Relaxed point defects in LiGaTe2 (I-42d)

Each is one defect in a periodic cell, named by the atoms that it adds and removes. Nearby atoms may have rearranged, and its site needn't be the most stable one. Unless it was free, the lattice is the bulk crystal's, which may come from another functional.

One Te vacancy (Ga12Li12Te23, charge +2), relaxed in r2SCAN:
47
Lattice="-9.566 3.1887 -5.9099 -3.1887 9.566 5.9099 3.1887 9.566 -5.9099" pbc="T T T"
Li -6.425 9.488 -8.979
Li -6.57 16.11 -8.714
Ga -2.86 12.23 -8.422
Te -8.09 7.913 -7.389
Te -4.891 11.162 -7.363
Te -7.957 14.197 -7.416
Ga -6.052 6.862 -6.329
Ga -6.376 12.8 -5.865
Li -3.202 15.963 -5.899
Ga -6.41 19.076 -5.923
Li -3.172 9.535 -5.831
Ga 0.067 12.76 -5.836
Te -7.85 17.477 -4.458
Te 1.453 7.944 -4.413
Te -7.872 11.195 -4.436
Te -1.451 11.169 -4.419
Te -4.823 14.326 -4.432
Te -4.9 7.949 -4.335
Li -3.164 6.263 -2.96
Li -9.614 12.754 -2.989
Ga -6.296 15.943 -3.007
Ga -0.03 9.528 -2.95
Ga -6.412 9.643 -2.94
Li -3.158 12.729 -2.925
Li -3.159 19.112 -2.943
Te -1.579 1.732 -1.468
Te -7.949 8.087 -1.49
Te -1.675 8.084 -1.513
Te -11.133 11.062 -1.463
Te -4.82 11.09 -1.459
Te -7.996 14.498 -1.547
Te -1.583 14.473 -1.486
Te -4.796 17.436 -1.468
Te -4.804 4.616 -1.419
Li -0.001 12.733 -0.06
Li -0.2 18.96 -0.147
Li -0.054 6.504 0.003
Ga -3.229 9.575 -0.015
Li -6.38 12.838 -0.005
Ga -3.189 15.935 -0.022
Te -8.064 11.146 1.424
Te -1.689 11.144 1.429
Te -1.683 4.861 1.468
Te -4.683 7.976 1.471
Te -4.657 14.333 1.46
Ga -3.188 12.695 2.873
Ga -3.204 6.412 2.964

One Te vacancy (Ga12Li12Te23, charge -2), relaxed in r2SCAN:
47
Lattice="-9.566 3.1887 -5.9099 -3.1887 9.566 5.9099 3.1887 9.566 -5.9099" pbc="T T T"
Li -6.323 9.583 -8.862
Te -7.987 7.965 -7.459
Te -7.86 14.182 -7.411
Te -4.742 11.171 -7.291
Li -9.495 15.914 -5.955
Ga -6.343 12.592 -5.878
Li -9.332 3.371 -5.806
Ga -6.997 5.896 -5.769
Li -3.284 9.37 -5.812
Te -5.133 7.76 -4.493
Te 1.548 8.023 -4.492
Te -1.448 11.134 -4.469
Te -4.871 14.306 -4.467
Te -7.823 17.499 -4.438
Te -7.896 11.127 -4.349
Ga -6.909 3.603 -3.136
Li -9.407 6.293 -2.992
Li -3.261 6.424 -2.99
Ga -6.329 9.47 -2.987
Ga 0.045 9.576 -2.98
Li -3.161 12.733 -2.987
Li -9.515 12.818 -2.91
Ga -6.379 15.855 -2.935
Te -4.74 4.628 -1.546
Te -1.582 8.104 -1.506
Te -4.782 11.033 -1.494
Te -1.554 14.475 -1.497
Te -4.745 17.448 -1.544
Te -1.482 1.76 -1.447
Te -7.921 8.039 -1.434
Te -11.092 11.062 -1.417
Te -7.997 14.506 -1.42
Li -6.49 12.686 -0.05
Ga -3.174 3.239 -0.032
Li -6.245 6.308 -0.015
Li 0.006 6.386 -0.03
Ga -3.145 9.611 -0.007
Ga -3.169 15.982 -0.045
Ga -9.472 9.561 0.077
Te -4.711 14.386 1.374
Te -1.635 4.761 1.53
Te -4.607 7.998 1.496
Te -1.692 11.22 1.483
Te -8.227 11.276 1.556
Li -6.374 9.706 2.921
Ga -3.188 12.915 2.93
Ga -3.112 6.413 2.983

One Te vacancy (Ga12Li12Te23, charge +1, atomic moments summing to 0.5 μB), relaxed in r2SCAN:
47
Lattice="-9.566 3.1887 -5.9099 -3.1887 9.566 5.9099 3.1887 9.566 -5.9099" pbc="T T T"
Li -6.567 9.407 -8.894
Li -6.526 16.114 -8.734
Ga -2.878 12.206 -8.409
Te -7.921 14.199 -7.41
Te -8.192 7.837 -7.259
Te -4.892 11.098 -7.343
Ga -5.637 7.346 -6.837
Ga -6.351 12.763 -5.867
Li -9.551 15.914 -5.931
Ga -6.452 19.036 -5.893
Ga 0.04 12.726 -5.846
Li -3.233 9.402 -5.727
Te -4.754 14.309 -4.502
Te 1.468 7.957 -4.425
Te -1.477 11.144 -4.413
Te -7.856 11.208 -4.403
Te -7.854 17.457 -4.369
Te -5.022 7.852 -4.285
Li -3.159 6.345 -2.967
Li -9.593 12.781 -2.965
Ga -6.275 15.806 -3.007
Li -3.202 19.091 -2.971
Ga -0.011 9.538 -2.942
Ga -6.365 9.632 -2.94
Li -3.163 12.722 -2.909
Ga -0.024 15.959 -2.949
Te -1.633 1.725 -1.516
Te -4.79 4.599 -1.454
Te -7.953 8.109 -1.466
Te -1.647 8.113 -1.472
Te -11.141 11.038 -1.466
Te -7.974 14.475 -1.534
Te -1.585 14.467 -1.465
Te -4.812 17.406 -1.494
Te -4.827 11.115 -1.421
Li -0.209 18.986 -0.198
Li -6.353 6.407 -0.048
Li -0.035 6.522 0.026
Ga -3.217 9.613 0.007
Li -6.411 12.85 0.008
Ga -3.204 15.953 -0.023
Te -8.106 11.144 1.416
Te -4.696 14.367 1.441
Te -1.702 4.839 1.458
Te -4.677 7.974 1.464
Te -1.709 11.176 1.479
Ga -3.211 12.779 2.899

One Te vacancy (Ga12Li12Te23, charge -1, atomic moments summing to 0.6 μB), relaxed in r2SCAN:
47
Lattice="-9.566 3.1887 -5.9099 -3.1887 9.566 5.9099 3.1887 9.566 -5.9099" pbc="T T T"
Li -6.479 16.067 -8.821
Li -6.364 9.48 -8.671
Te -4.76 11.442 -7.558
Te -7.975 14.267 -7.412
Te -7.926 7.681 -7.225
Li -9.501 9.541 -5.979
Li -3.297 9.602 -6.041
Ga -6.344 12.729 -5.973
Li -9.562 15.957 -5.886
Ga -6.326 19.118 -5.873
Ga -6.538 5.873 -5.512
Te -4.928 7.909 -4.498
Te -7.817 11.143 -4.462
Te -1.5 11.153 -4.499
Te -4.878 14.354 -4.483
Te -7.837 17.522 -4.395
Te 1.474 7.895 -4.339
Ga -6.567 3.679 -3.383
Li -3.158 6.454 -2.981
Ga -6.303 9.53 -3.008
Ga -0.019 9.599 -2.975
Li -9.485 12.744 -2.956
Li -3.179 12.768 -3.005
Ga -6.383 15.867 -2.921
Li -3.235 19.189 -2.938
Te -4.738 4.718 -1.577
Te -7.928 8.073 -1.499
Te -1.567 8.11 -1.462
Te -11.119 11.048 -1.459
Te -4.74 11.044 -1.504
Te -1.591 14.469 -1.476
Te -4.778 17.405 -1.472
Te -1.573 1.701 -1.426
Te -7.927 14.387 -1.416
Ga -3.226 3.232 -0.057
Li -6.305 6.357 -0.042
Ga -3.168 9.588 0.014
Li -6.354 12.665 -0.006
Ga -3.209 15.923 0.026
Li -0.101 18.99 -0.013
Te -1.727 4.834 1.443
Te -4.682 8.016 1.501
Te -8.144 11.218 1.493
Te -1.685 11.158 1.514
Te -4.67 14.308 1.496
Ga -3.197 6.414 2.966
Ga -3.149 12.778 3.018

One Li vacancy (Ga12Li11Te24, charge -1), relaxed in r2SCAN:
47
Lattice="-9.566 3.1887 -5.9099 -3.1887 9.566 5.9099 3.1887 9.566 -5.9099" pbc="T T T"
Li -6.418 9.623 -8.947
Te -7.955 7.879 -7.415
Te -4.792 11.284 -7.412
Te -7.98 14.238 -7.402
Ga -6.416 6.362 -5.898
Li -3.194 9.576 -5.929
Ga -6.388 12.758 -5.926
Te -7.895 4.667 -4.573
Te 1.524 8.081 -4.559
Te -4.906 7.969 -4.442
Te -7.872 11.168 -4.422
Te -1.489 11.168 -4.438
Te -4.898 14.349 -4.438
Te -7.853 17.534 -4.438
Ga -6.392 3.22 -3.007
Li -9.526 6.307 -3.045
Li -3.195 6.373 -2.966
Ga 0.022 9.535 -3.004
Ga -6.382 9.56 -2.96
Li -3.194 12.748 -2.964
Ga -6.382 15.945 -2.951
Li -9.636 12.707 -2.889
Te -4.788 4.671 -1.489
Te -7.994 8.078 -1.504
Te -1.588 8.081 -1.495
Te -4.787 11.039 -1.47
Te -7.983 14.467 -1.482
Te -1.613 14.459 -1.486
Te -4.78 17.412 -1.469
Te -1.49 1.669 -1.349
Te -11.27 11.088 -1.339
Ga -3.171 3.17 -0.034
Li -6.374 6.39 -0.004
Li -0.001 6.364 -0.008
Ga -9.583 9.591 -0.025
Ga -3.175 9.559 0.008
Li -6.396 12.754 0.007
Li -0.014 12.756 -0.007
Ga -3.16 15.959 0.037
Te -1.709 4.784 1.484
Te -4.651 7.964 1.492
Te -8.062 11.128 1.506
Te -1.709 11.161 1.495
Te -4.666 14.342 1.486
Ga -3.145 6.389 3.002
Li -6.313 9.592 3.026
Ga -3.225 12.732 3

One Ga vacancy (Ga11Li12Te24, charge -3), loosely relaxed in r2SCAN:
47
Lattice="-9.566 3.1887 -5.9099 -3.1887 9.566 5.9099 3.1887 9.566 -5.9099" pbc="T T T"
Li -6.362 12.729 -11.775
Ga -3.176 12.596 -8.827
Li -6.259 9.713 -8.714
Li -6.495 15.777 -8.734
Te -7.98 7.868 -7.37
Te -4.803 11.476 -7.275
Te -8.013 14.131 -7.218
Li -3.345 9.627 -5.998
Li -9.505 15.97 -5.96
Ga -6.379 6.326 -5.912
Ga -0.039 12.774 -5.905
Ga -6.352 19.08 -5.899
Li -9.561 9.638 -5.833
Li -3.212 15.811 -5.802
Te -7.71 11.118 -4.574
Te -1.564 11.188 -4.483
Te -5.063 14.337 -4.536
Te -7.823 4.741 -4.402
Te -4.912 7.919 -4.425
Te -7.865 17.609 -4.355
Te 1.463 8.026 -4.333
Li -9.421 12.62 -3.116
Li -3.326 12.88 -3.075
Li -3.166 6.374 -2.996
Ga -6.553 9.505 -3.027
Ga -6.241 15.948 -3.013
Li -3.192 19.123 -2.953
Ga -0.024 9.766 -2.87
Te -4.818 10.987 -1.559
Te -7.979 14.493 -1.553
Te -1.589 1.709 -1.458
Te -4.738 4.675 -1.538
Te -1.627 8.099 -1.508
Te -11.112 11.046 -1.486
Te -1.62 14.494 -1.472
Te -7.985 7.966 -1.424
Te -4.793 17.494 -1.401
Li -6.356 12.777 -0.128
Ga -3.223 9.576 -0.043
Ga -3.151 16.033 0.035
Te -7.997 11.155 1.392
Te -4.638 14.336 1.444
Te -1.688 4.752 1.503
Te -4.662 7.953 1.484
Te -1.703 11.149 1.46
Ga -3.164 6.37 2.968
Ga -3.158 12.745 2.958

One Ga vacancy (Ga11Li12Te24, charge -2, atomic moments summing to 0.6 μB), loosely relaxed in r2SCAN:
47
Lattice="-9.566 3.1887 -5.9099 -3.1887 9.566 5.9099 3.1887 9.566 -5.9099" pbc="T T T"
Li -6.352 12.741 -11.801
Ga -3.201 12.663 -8.854
Li -6.32 9.667 -8.751
Li -6.401 15.811 -8.759
Te -7.992 7.873 -7.373
Te -4.95 11.567 -7.334
Te -7.875 14.036 -7.268
Li -3.358 9.683 -5.964
Ga -6.363 6.362 -5.93
Ga -0.014 12.767 -5.9
Li -9.493 15.924 -5.906
Ga -6.353 19.094 -5.905
Li -9.572 9.593 -5.82
Li -3.208 15.821 -5.788
Te -7.763 11.121 -4.555
Te -5.084 14.358 -4.531
Te -7.826 4.779 -4.436
Te -4.912 7.961 -4.432
Te 1.487 7.98 -4.399
Te -1.512 11.186 -4.43
Te -7.861 17.601 -4.37
Li -9.445 12.638 -3.082
Li -3.316 12.887 -3.073
Li -3.183 6.37 -2.992
Ga -6.524 9.548 -3.018
Ga -6.261 15.959 -2.99
Li -3.185 19.113 -2.955
Ga 0.023 9.63 -2.906
Te -4.802 11.009 -1.55
Te -1.586 1.707 -1.469
Te -4.758 4.666 -1.504
Te -1.614 8.076 -1.494
Te -11.117 11.047 -1.481
Te -7.98 14.495 -1.543
Te -1.61 14.474 -1.476
Te -7.955 8.006 -1.419
Te -4.806 17.505 -1.401
Li -6.376 12.769 -0.105
Ga -3.218 9.571 -0.042
Ga -3.184 15.994 0.011
Te -8.031 11.157 1.436
Te -4.66 14.33 1.449
Te -1.687 4.735 1.533
Te -4.655 7.948 1.477
Te -1.699 11.132 1.468
Ga -3.163 6.375 2.973
Ga -3.163 12.749 2.95

One interstitial Te atom (Ga12Li12Te25, charge -2), relaxed in r2SCAN:
49
Lattice="-9.566 3.1887 -5.9099 -3.1887 9.566 5.9099 3.1887 9.566 -5.9099" pbc="T T T"
Li -6.398 12.557 -11.678
Li -6.319 9.491 -8.821
Te -4.852 11.376 -7.393
Te -7.904 7.806 -7.314
Te -8.108 14.642 -7.186
Li -3.252 9.519 -6.102
Ga -6.273 6.342 -5.9
Ga -6.546 12.896 -5.942
Ga -6.293 19.108 -5.821
Te -1.456 11.097 -4.684
Te -7.794 4.746 -4.455
Te -7.936 11.144 -4.499
Te -4.772 14.161 -4.52
Te -4.849 8.016 -4.427
Te -7.401 17.501 -4.08
Te 1.474 8.257 -3.886
Li -3.312 12.283 -3.295
Li -9.573 6.384 -3.018
Ga -6.424 9.584 -2.988
Ga -6.341 3.181 -2.933
Li -3.153 6.489 -2.877
Li -9.581 12.722 -2.928
Ga -0.043 9.944 -2.807
Ga -5.932 15.801 -2.807
Li -3.2 19.059 -2.826
Te -2.077 14.472 -2.489
Te -4.741 4.71 -1.501
Te -7.948 8.059 -1.497
Te -1.671 8.33 -1.461
Te -11.144 10.928 -1.472
Te -4.896 11.122 -1.469
Te -7.864 14.435 -1.485
Te -1.522 1.626 -1.418
Te -4.573 17.322 -1.168
Li -1.025 12.647 -0.684
Li 0.002 6.487 -0.245
Ga -3.121 3.216 -0.066
Li -6.325 6.36 0.031
Ga -3.329 9.639 0.063
Li -6.331 12.874 0.129
Ga -2.922 15.998 0.451
Te -0.641 14.881 0.595
Te -1.58 4.831 1.306
Te -4.702 8.01 1.471
Te -1.744 11.144 1.485
Te -7.973 11.191 1.537
Te -4.66 14.387 1.693
Ga -3.184 6.258 2.835
Ga -3.151 12.724 3.027

One interstitial Te atom (Ga12Li12Te25, charge -1, atomic moments summing to 0.6 μB), loosely relaxed in r2SCAN:
49
Lattice="-9.566 3.1887 -5.9099 -3.1887 9.566 5.9099 3.1887 9.566 -5.9099" pbc="T T T"
Li -6.279 9.533 -8.877
Te -7.881 7.823 -7.385
Te -4.831 11.369 -7.359
Te -8.044 14.594 -7.178
Li -3.205 9.549 -6.024
Ga -6.304 6.368 -5.889
Ga -6.474 12.883 -5.906
Ga -6.306 19.121 -5.836
Li -9.566 22.195 -5.821
Te -1.414 11.118 -4.594
Te -7.899 11.18 -4.476
Te -4.807 14.274 -4.458
Te -7.814 4.768 -4.437
Te -4.857 8.021 -4.422
Te -7.496 17.498 -4.162
Te 1.51 8.229 -3.978
Li -3.328 12.36 -3.284
Li -9.554 6.401 -2.995
Ga -6.399 9.605 -2.979
Ga -6.35 3.193 -2.928
Li -9.564 12.719 -2.903
Li -3.186 19.045 -2.856
Li -3.199 6.491 -2.843
Ga 0.022 9.89 -2.785
Ga -6.058 15.859 -2.757
Te -1.962 14.509 -2.411
Te -4.764 4.697 -1.467
Te -7.948 8.095 -1.5
Te -1.622 8.292 -1.465
Te -11.156 10.948 -1.473
Te -4.859 11.129 -1.462
Te -1.546 1.628 -1.427
Te -7.894 14.438 -1.447
Te -4.592 17.339 -1.183
Li -1.02 12.4 -0.728
Li 0.064 6.485 -0.234
Ga -3.117 3.216 -0.053
Li -6.368 6.377 -0.008
Ga -3.299 9.62 0.035
Li -6.352 12.835 0.121
Te -0.799 14.77 0.401
Ga -3.06 16.006 0.533
Te -1.529 4.823 1.278
Te -4.693 7.987 1.426
Te -1.757 11.092 1.528
Te -8.005 11.174 1.549
Te -4.727 14.356 1.731
Ga -3.096 6.315 2.748
Ga -3.165 12.711 3.03

One interstitial Ga atom (Ga13Li12Te24, charge +3), relaxed in r2SCAN:
49
Lattice="-9.566 3.1887 -5.9099 -3.1887 9.566 5.9099 3.1887 9.566 -5.9099" pbc="T T T"
Li -6.341 12.803 -11.725
Li -6.33 9.585 -8.854
Li -6.268 15.92 -8.74
Te -4.815 11.334 -7.393
Te -7.907 7.893 -7.349
Te -8.01 14.306 -7.35
Li -3.209 9.682 -5.957
Ga -6.35 6.372 -5.874
Li -9.538 9.547 -5.884
Ga -0.006 12.736 -5.881
Ga -6.374 12.833 -5.943
Li -9.481 16.056 -5.881
Te -4.865 8.058 -4.489
Te -7.906 11.252 -4.475
Te -7.813 4.815 -4.387
Te -1.481 11.152 -4.416
Te -4.906 14.393 -4.436
Te -7.82 17.6 -4.414
Te 1.54 8.03 -4.343
Ga -6.563 9.5 -3.182
Li -3.227 12.748 -3.149
Ga -6.367 15.981 -2.962
Ga -6.36 3.204 -2.925
Li -3.337 6.475 -2.914
Ga 0.017 9.623 -2.924
Li -9.475 12.714 -2.83
Te -4.719 4.657 -1.476
Te -1.53 8.014 -1.505
Te -7.957 14.509 -1.479
Te -1.679 14.523 -1.454
Te -4.821 17.512 -1.472
Te -1.615 1.636 -1.408
Te -7.873 8.153 -1.409
Te -4.752 10.977 -1.388
Te -11.198 11.05 -1.418
Ga -3.184 12.745 -0.184
Li -6.339 6.301 -0.038
Ga -3.195 9.311 -0.004
Ga -9.52 9.613 0.035
Li -6.514 12.76 0.027
Ga -3.163 16.204 0.013
Te -1.582 4.667 1.487
Te -4.675 7.844 1.533
Te -8.067 11.17 1.536
Te -1.812 11.177 1.457
Te -4.542 14.309 1.458
Ga -2.923 6.397 2.797
Li -6.361 9.552 2.938
Ga -3.186 12.742 3.235

Te in place of one Li atom (Ga12Li11Te25, charge +1), loosely relaxed in r2SCAN:
48
Lattice="-9.566 3.1887 -5.9099 -3.1887 9.566 5.9099 3.1887 9.566 -5.9099" pbc="T T T"
Li -6.267 9.537 -8.854
Te -7.94 7.889 -7.371
Te -4.788 11.309 -7.404
Te -7.928 14.286 -7.386
Li -3.217 9.588 -5.963
Ga -6.326 6.402 -5.865
Ga -6.393 12.732 -5.895
Ga -0.134 12.921 -5.867
Li -3.272 15.985 -5.847
Ga -6.309 19.032 -5.81
Te -7.785 4.719 -4.558
Te -1.52 11.187 -4.472
Te -4.858 8.024 -4.431
Te -7.876 11.151 -4.41
Te -4.899 14.319 -4.421
Te -7.872 17.466 -4.432
Te 1.283 7.818 -4.337
Ga -6.373 3.237 -2.967
Li -9.446 6.259 -3.04
Li -3.186 6.401 -2.97
Ga -6.391 15.883 -2.951
Li -3.133 18.936 -3.002
Ga -6.361 9.568 -2.942
Ga -0.043 9.723 -2.9
Li -3.21 12.743 -2.937
Li -9.518 12.798 -2.913
Te -1.972 2.012 -1.788
Te -4.877 4.81 -1.471
Te -7.978 8.056 -1.513
Te -1.561 8.116 -1.501
Te -11.049 10.897 -1.531
Te -1.589 14.449 -1.484
Te -4.825 17.428 -1.514
Te -4.787 11.052 -1.447
Te -7.947 14.459 -1.427
Te -0.739 18.712 -0.615
Ga -3.33 15.848 -0.102
Li 0.004 6.388 -0.01
Ga -3.166 9.58 -0.013
Li -6.44 12.668 0.026
Li -0.025 12.729 0
Te -4.58 7.904 1.418
Te -1.636 4.71 1.467
Te -1.691 11.137 1.522
Te -4.718 14.301 1.454
Te -8.079 11.083 1.553
Ga -3.151 6.279 2.897
Ga -3.112 12.826 2.925

Te in place of one Li atom (Ga12Li11Te25, charge -1), loosely relaxed in r2SCAN:
48
Lattice="-9.566 3.1887 -5.9099 -3.1887 9.566 5.9099 3.1887 9.566 -5.9099" pbc="T T T"
Li -6.112 9.461 -8.852
Te -7.844 7.906 -7.385
Te -4.725 11.272 -7.362
Te -7.922 14.186 -7.407
Te 1.706 9.709 -6.349
Ga -6.374 6.3 -5.876
Li -3.122 9.571 -5.921
Ga -6.374 12.695 -5.891
Li -3.292 16.009 -5.743
Te -7.875 4.603 -4.608
Te -4.857 7.957 -4.484
Te -1.379 11.162 -4.486
Te -7.803 17.398 -4.497
Te -7.871 11.112 -4.401
Te -4.883 14.246 -4.38
Te 1.419 7.653 -4.21
Li -9.504 6.231 -3.093
Ga -6.368 3.216 -2.999
Li -3.18 6.335 -2.998
Ga -6.354 9.49 -2.967
Ga 0.027 9.519 -2.96
Li -3.129 12.654 -2.963
Ga -6.392 15.836 -2.934
Li -9.647 12.646 -2.847
Li -3.026 19.003 -2.775
Te -1.983 2.36 -2.025
Te -4.816 17.406 -1.553
Te -4.987 4.879 -1.464
Te -7.936 7.979 -1.525
Te -1.64 8.098 -1.476
Te -4.802 11.023 -1.48
Te -7.985 14.382 -1.451
Te -1.575 14.457 -1.547
Te -11.207 11.03 -1.235
Li 0.013 6.393 -0.065
Ga -9.511 9.496 -0.052
Li -0.002 12.712 -0.074
Ga -3.199 15.946 -0.112
Ga -3.306 3.457 -0.006
Ga -3.21 9.574 0.021
Li -6.445 12.635 0.05
Te -4.659 14.344 1.302
Te -1.637 4.819 1.495
Te -4.611 7.951 1.507
Te -1.658 11.142 1.486
Te -8.069 11.025 1.562
Ga -3.015 12.954 2.815
Ga -3.074 6.425 3.027

Te in place of one Li atom (Ga12Li11Te25, charge -3), loosely relaxed in r2SCAN:
48
Lattice="-9.566 3.1887 -5.9099 -3.1887 9.566 5.9099 3.1887 9.566 -5.9099" pbc="T T T"
Li -6.099 9.434 -8.818
Te -7.759 14.313 -7.677
Te -4.622 11.199 -7.352
Te -7.75 7.784 -7.156
Ga -6.364 12.722 -6.109
Ga -6.242 6.145 -5.854
Li -3.056 9.49 -5.872
Li -3.165 15.995 -5.828
Te -7.838 4.547 -4.571
Te -7.869 11.157 -4.583
Te -7.919 17.389 -4.647
Te -1.391 11.237 -4.477
Te -4.914 14.284 -4.539
Te -4.822 7.928 -4.416
Ga 0.585 9.637 -3.658
Li -9.392 6.443 -3.257
Li -9.677 12.693 -3.104
Ga -6.498 15.814 -3.08
Ga -6.335 3.148 -2.991
Ga -6.365 9.607 -3.043
Li -3.209 12.718 -2.979
Li -3.033 6.503 -2.835
Te 1.03 7.276 -2.834
Li -3.201 19.112 -2.52
Te -1.564 2.063 -1.622
Te -7.89 8.044 -1.562
Te -7.985 14.246 -1.565
Te -1.592 14.425 -1.553
Te -4.997 17.256 -1.595
Te -4.841 4.793 -1.549
Te -4.969 11.188 -1.471
Te -1.85 8.493 -1.411
Te -11.086 11.025 -1.43
Li -0.103 6.66 -0.384
Li -0.049 12.552 -0.27
Te -1.796 18.359 -0.151
Ga -3.214 3.351 -0.079
Ga -9.505 9.5 -0.064
Ga -3.058 16.087 0.006
Ga -3.464 9.652 0.102
Li -6.437 12.78 0.126
Te -1.671 4.956 1.346
Te -4.625 14.455 1.389
Te -1.791 11.257 1.47
Te -8.008 11.018 1.554
Te -4.797 8.047 1.706
Ga -3.042 13.04 2.947
Ga -3.143 6.401 2.982

Te in place of one Li atom (Ga12Li11Te25, charge -2, atomic moments summing to 0.6 μB), loosely relaxed in r2SCAN:
48
Lattice="-9.566 3.1887 -5.9099 -3.1887 9.566 5.9099 3.1887 9.566 -5.9099" pbc="T T T"
Li -6.181 9.562 -8.962
Te -7.768 7.893 -7.499
Te -4.742 11.235 -7.378
Te -7.923 14.09 -7.427
Te 1.534 10.245 -6.348
Ga -6.351 6.305 -5.918
Li -9.531 9.314 -5.889
Li -3.177 9.52 -5.86
Ga -6.378 12.634 -5.881
Li -3.229 15.992 -5.772
Ga -0.184 12.414 -5.702
Te -7.893 4.645 -4.644
Te -7.828 17.448 -4.532
Te -4.83 7.846 -4.406
Te -7.85 11.012 -4.397
Te -4.892 14.252 -4.392
Te 1.442 7.931 -4.305
Te -1.792 10.997 -4.007
Li -9.516 6.228 -3.064
Ga -6.419 3.284 -2.973
Ga -6.365 15.909 -2.978
Li -3.147 6.048 -2.928
Ga -6.345 9.408 -2.925
Li -9.561 12.643 -2.885
Ga -0.145 9.405 -2.797
Li -3.331 12.777 -2.659
Te -1.864 2.67 -2.369
Te -4.786 17.559 -1.653
Te -7.987 7.973 -1.472
Te -7.91 14.408 -1.472
Te -1.549 14.562 -1.547
Te -4.991 4.708 -1.363
Te -1.649 7.84 -1.338
Te -4.885 10.934 -1.344
Te -11.251 11.106 -1.306
Li 0.087 12.762 -0.235
Ga -3.108 16.175 -0.204
Ga -9.553 9.583 -0.063
Ga -3.176 9.482 0.031
Li -6.379 12.722 0.139
Te -4.462 14.472 1.139
Te -1.462 11.08 1.276
Te -1.717 4.661 1.524
Te -8.128 11.127 1.52
Te -4.609 7.981 1.586
Ga -2.811 12.9 2.57
Ga -3.006 6.389 2.961
Li -6.166 9.714 3.05

Te in place of one Ga atom (Ga11Li12Te25, charge +3), relaxed in r2SCAN:
48
Lattice="-9.566 3.1887 -5.9099 -3.1887 9.566 5.9099 3.1887 9.566 -5.9099" pbc="T T T"
Li -6.496 9.616 -8.872
Te -7.896 14.396 -7.705
Te -4.713 11.338 -7.518
Te -8.039 7.969 -7.376
Ga -6.458 6.535 -5.875
Li -3.265 9.507 -5.891
Te -6.544 12.701 -5.913
Ga -6.251 18.902 -5.689
Li -2.93 15.713 -5.639
Te -7.88 4.758 -4.575
Te 1.608 7.99 -4.645
Te -1.475 11.095 -4.566
Te -5.14 8.209 -4.358
Te -8.002 17.521 -4.369
Te -4.946 14.324 -4.235
Te -8.638 10.877 -3.582
Ga 0.055 9.505 -3.171
Ga -6.301 3.356 -3.07
Li -3.219 6.598 -3.054
Li -9.257 6.488 -3.035
Li -3.198 12.49 -2.939
Ga -6.503 16.037 -2.822
Li -9.794 13.264 -2.648
Ga -6.568 9.428 -2.533
Te -1.548 1.695 -1.692
Te -10.761 10.673 -1.734
Te -4.694 4.724 -1.552
Te -1.67 14.474 -1.634
Te -4.764 17.504 -1.552
Te -1.458 8.139 -1.528
Te -4.874 11.022 -1.342
Te -7.946 14.583 -1.253
Te -7.862 7.737 -1.07
Ga -3.182 3.056 -0.198
Li -0.007 12.814 -0.174
Ga -3.054 9.619 -0.054
Ga -3.197 15.98 -0.091
Li -0.147 6.302 0.087
Li -6.367 12.779 0.139
Te -1.699 4.493 1.43
Te -4.449 7.964 1.44
Te -1.66 11.318 1.389
Te -4.68 14.491 1.442
Te -8.092 11.117 1.552
Ga -3.15 6.171 2.755
Li -6.276 9.485 2.828
Ga -3.187 12.892 2.86
Li -3.129 9.617 5.649

Te in place of one Ga atom (Ga11Li12Te25, charge +2, atomic moments summing to 0.6 μB), relaxed in r2SCAN:
48
Lattice="-9.566 3.1887 -5.9099 -3.1887 9.566 5.9099 3.1887 9.566 -5.9099" pbc="T T T"
Li -6.51 9.548 -8.93
Te -4.666 11.171 -7.598
Te -8.028 14.319 -7.554
Te -8.025 7.917 -7.374
Ga -6.443 6.48 -5.868
Li -3.197 9.515 -5.892
Ga -6.313 19.024 -5.857
Te -6.445 12.648 -5.849
Li -3.073 15.827 -5.833
Te 1.553 8.021 -4.562
Te -7.872 4.734 -4.526
Te -1.502 11.146 -4.48
Te -5.025 8.11 -4.394
Te -7.911 17.549 -4.406
Te -4.867 14.413 -4.208
Te -8.301 11.085 -3.931
Ga -6.29 3.249 -3.082
Ga -0.036 9.485 -3.091
Li -9.43 6.369 -3.019
Li -3.25 6.47 -3.005
Li -3.155 12.627 -2.874
Ga -6.461 16.066 -2.824
Ga -6.484 9.513 -2.74
Li -9.713 13.137 -2.718
Te -1.571 1.683 -1.576
Te -10.959 10.874 -1.642
Te -4.75 4.658 -1.52
Te -1.557 8.076 -1.502
Te -1.601 14.471 -1.522
Te -4.717 17.494 -1.512
Te -4.825 11.032 -1.397
Te -7.934 7.888 -1.313
Te -7.942 14.571 -1.312
Ga -3.18 3.103 -0.094
Ga -3.135 9.566 -0.018
Li -0.032 12.79 -0.012
Ga -3.174 15.963 -0.033
Li -0.072 6.346 0.061
Li -6.336 12.792 0.058
Te -4.576 7.929 1.445
Te -8.042 11.122 1.446
Te -1.719 11.236 1.447
Te -1.704 4.625 1.454
Te -4.679 14.446 1.47
Ga -3.156 6.275 2.86
Li -6.298 9.539 2.854
Ga -3.221 12.829 2.918
Li -3.082 9.532 5.674
